Relaxed structures: Ag(111) on Na2O(111) (antifluorite structure)

The metal film is strained to fit the substrate, and the learned potential PET-MAD placed it. DFT then relaxed the substrate's upper half and the film's two nearest planes, with the rest of the film rigid.

The substrate's slab alone (24 Na and 12 O atoms), relaxed in r2SCAN+rVV10:
36
Lattice="7.7469 0 0 3.8734 6.709 0 0 0 28.9946" pbc="T T F"
Na 3.872 2.235 5.5
Na 7.745 2.235 5.5
Na 5.809 5.589 5.5
Na 9.682 5.589 5.5
O 1.935 1.117 6.307
O 5.809 1.117 6.307
O 3.872 4.471 6.307
O 7.745 4.471 6.307
Na 1.935 3.353 7.095
Na 5.809 3.353 7.095
Na 3.872 6.707 7.095
Na 7.745 6.707 7.095
Na 1.937 1.118 8.681
Na 5.81 1.118 8.681
Na 3.873 4.472 8.681
Na 7.747 4.472 8.681
O 0 0 9.472
O 3.873 0 9.472
O 1.937 3.354 9.472
O 5.81 3.354 9.472
Na 3.873 2.236 10.263
Na 7.747 2.236 10.263
Na 5.81 5.59 10.263
Na 9.683 5.59 10.263
Na 5.809 3.353 11.848
Na 9.682 3.353 11.848
Na 7.745 6.708 11.848
Na 11.619 6.708 11.848
O 3.872 2.234 12.636
O 7.745 2.234 12.636
O 5.808 5.589 12.636
O 9.682 5.589 12.636
Na 1.934 1.116 13.443
Na 5.807 1.116 13.443
Na 3.87 4.471 13.443
Na 7.744 4.471 13.443

The strained film alone (28 Ag atoms), relaxed in r2SCAN+rVV10:
28
Lattice="7.7469 0 0 3.8734 6.709 0 0 0 28.9946" pbc="T T F"
Ag 2.992 0.682 15.791
Ag 5.759 1.64 15.791
Ag 8.525 2.599 15.791
Ag 3.545 3.557 15.791
Ag 6.312 4.515 15.791
Ag 9.079 5.474 15.792
Ag 4.099 6.432 15.791
Ag 4.658 0.356 18.099
Ag 7.425 1.314 18.099
Ag 2.445 2.272 18.099
Ag 5.211 3.231 18.099
Ag 7.978 4.189 18.099
Ag 2.998 5.148 18.099
Ag 5.765 6.106 18.099
Ag 6.331 0.018 20.394
Ag 1.351 0.977 20.394
Ag 4.118 1.935 20.394
Ag 6.884 2.894 20.394
Ag 9.651 3.852 20.394
Ag 4.671 4.81 20.394
Ag 7.438 5.769 20.394
Ag 3.011 0.657 22.747
Ag 5.778 1.616 22.747
Ag 8.544 2.574 22.747
Ag 3.564 3.533 22.747
Ag 6.331 4.491 22.747
Ag 9.098 5.449 22.747
Ag 4.118 6.408 22.747
